Relaxed structures from a DFT study of interstitial N next to interstitial N in SiC (P63mc); 4H polytype

They can include metastable forms, forms that only their symmetry keeps from distorting, and reference structures, such as a clean host or a free molecule. Many lattices were held, and may come from another functional. Learned potentials proposed many of the starting structures, and made any amorphous part.

A supercell with the defect (80 C, 2 N and 80 Si atoms, charge -1, net moment 1 μB), relaxed in HSE06:
162
Lattice="-6.1558 10.6622 0 7.6948 -2.6655 -10.0772 -12.3116 -5.3311 0" pbc="T T T"
Si -3.09 -5.333 -10.052
Si -0.003 -5.328 -10.071
Si -4.618 -2.669 -10.073
Si -6.161 0.002 -10.067
Si -3.074 -0.004 -10.073
Si 0.016 -0.008 -10.068
Si 3.092 -0.016 -10.064
Si 6.156 -0.003 -10.076
Si -7.706 2.678 -10.057
Si -4.616 2.671 -10.064
Si -1.527 2.659 -10.073
Si 4.62 2.658 -10.075
Si 3.068 5.329 -10.066
C 4.524 -2.734 -8.321
C -10.691 2.599 -8.295
C -0.004 5.23 -8.295
C -6.156 -5.304 -8.209
C -3.106 -5.349 -8.167
C -7.694 -2.669 -8.186
C -4.616 -2.666 -8.185
C -1.544 -2.672 -8.189
C 1.531 -2.673 -8.186
C -9.235 -0.018 -8.175
C -6.159 -0.003 -8.18
C -3.078 -0.013 -8.187
C 0.011 -0.017 -8.184
C 3.109 -0.033 -8.177
C -1.54 2.635 -8.191
C 1.551 2.633 -8.196
C -7.688 2.668 -8.169
C -4.615 2.66 -8.179
C -6.159 5.329 -8.182
C -3.081 5.309 -8.185
Si -0.023 7.029 -7.721
Si -6.158 -3.56 -7.565
Si -3.084 -3.572 -7.558
Si -0.002 -3.555 -7.562
Si -7.702 -0.898 -7.555
Si -4.619 -0.896 -7.558
Si -1.535 -0.897 -7.561
Si 1.563 -0.895 -7.558
Si 3.087 1.743 -7.562
Si -9.238 1.766 -7.565
Si -6.158 1.778 -7.555
Si -3.078 1.761 -7.562
Si 0.006 1.758 -7.564
Si -4.617 4.438 -7.558
Si -1.535 4.411 -7.58
Si 1.53 4.412 -7.579
Si -7.714 4.451 -7.551
Si -3.076 7.095 -7.58
Si -4.709 -6.299 -7.482
Si 4.702 -0.977 -7.509
N -12.29 3.213 -6.756
N -12.347 1.165 -6.039
C -9.243 -3.529 -5.663
C -6.161 -3.515 -5.664
C -3.048 -3.493 -5.661
C -10.749 -0.964 -5.675
C -7.711 -0.866 -5.661
C -4.629 -0.883 -5.665
C -1.536 -0.876 -5.667
C 1.534 -0.882 -5.656
C -3.099 1.746 -5.669
C -6.161 1.788 -5.66
C -0.001 1.76 -5.665
C -1.575 4.337 -5.675
C -7.676 4.465 -5.65
C -4.598 4.454 -5.665
C -6.14 7.116 -5.664
C -3.032 7.134 -5.657
C -7.779 -6.069 -5.598
C -9.265 1.813 -5.646
C -12.283 2.489 -5.578
C -10.671 4.612 -5.582
Si -0.011 5.124 -5.073
Si -9.285 -5.259 -5.01
Si -6.153 -5.272 -5.015
Si -4.616 -2.651 -5.046
Si -7.705 -2.645 -5.041
Si -1.516 -2.64 -5.047
Si -9.264 0.012 -5.044
Si -6.166 0.008 -5.045
Si -3.088 -0.012 -5.046
Si -0.002 -0.002 -5.043
Si -1.563 2.606 -5.045
Si 1.546 2.64 -5.043
Si -7.691 2.684 -5.036
Si -4.613 2.672 -5.048
Si -6.132 5.339 -5.042
Si -3.045 5.333 -5.047
Si -9.165 5.427 -5.006
Si -4.602 8.005 -5.042
Si -13.971 2.877 -4.91
Si -10.625 2.889 -4.895
C -10.779 -2.658 -3.153
C -4.619 -2.663 -3.157
C -12.314 0.021 -3.189
C -9.24 0.007 -3.152
C -6.162 0.002 -3.158
C -3.081 -0.003 -3.16
C 0.001 0.004 -3.153
C -4.61 2.67 -3.164
C -1.54 2.66 -3.156
C -6.136 5.333 -3.154
C -3.067 5.334 -3.155
C -7.683 7.998 -3.163
C -9.253 -5.309 -3.119
C -7.701 -2.656 -3.146
C -13.875 2.7 -3.067
C -10.737 2.704 -3.06
C -7.686 2.674 -3.142
C -12.311 5.352 -3.122
C -9.206 5.354 -3.12
C -4.608 8.001 -3.15
Si -10.781 -4.423 -2.508
Si -7.702 -4.428 -2.502
Si -12.314 -1.773 -2.523
Si -9.24 -1.771 -2.515
Si -6.156 -1.773 -2.52
Si -3.075 -1.784 -2.54
Si -13.853 0.899 -2.522
Si -10.767 0.9 -2.523
Si -7.695 0.893 -2.52
Si -4.623 0.894 -2.539
Si -1.54 0.887 -2.523
Si -15.416 3.583 -2.471
Si -12.308 3.582 -2.482
Si -9.196 3.581 -2.47
Si -6.14 3.555 -2.518
Si -3.073 3.554 -2.523
Si -10.76 6.23 -2.507
Si -7.669 6.222 -2.521
Si -4.604 6.224 -2.519
Si -6.151 8.885 -2.532
C -4.63 0.892 -0.662
C -9.231 8.86 -0.662
C -6.155 8.867 -0.653
C -10.769 -4.427 -0.633
C -12.312 -1.772 -0.632
C -9.239 -1.778 -0.618
C -6.153 -1.78 -0.623
C -13.846 0.89 -0.623
C -10.777 0.886 -0.626
C -7.696 0.884 -0.625
C -1.542 0.883 -0.639
C -6.141 3.541 -0.624
C -15.402 3.565 -0.589
C -12.31 3.561 -0.598
C -9.216 3.551 -0.595
C -3.075 3.551 -0.631
C -13.852 6.223 -0.608
C -10.765 6.215 -0.613
C -7.678 6.187 -0.65
C -4.608 6.218 -0.622
Si -3.104 -0.019 -0.063
Si -7.692 7.954 -0.055
Si -9.236 -0.004 0
Si -6.152 -0.001 -0.002
Si 0.013 -0.013 -0.045
Si -6.146 5.314 -0.004
Si -10.766 7.994 -0.001
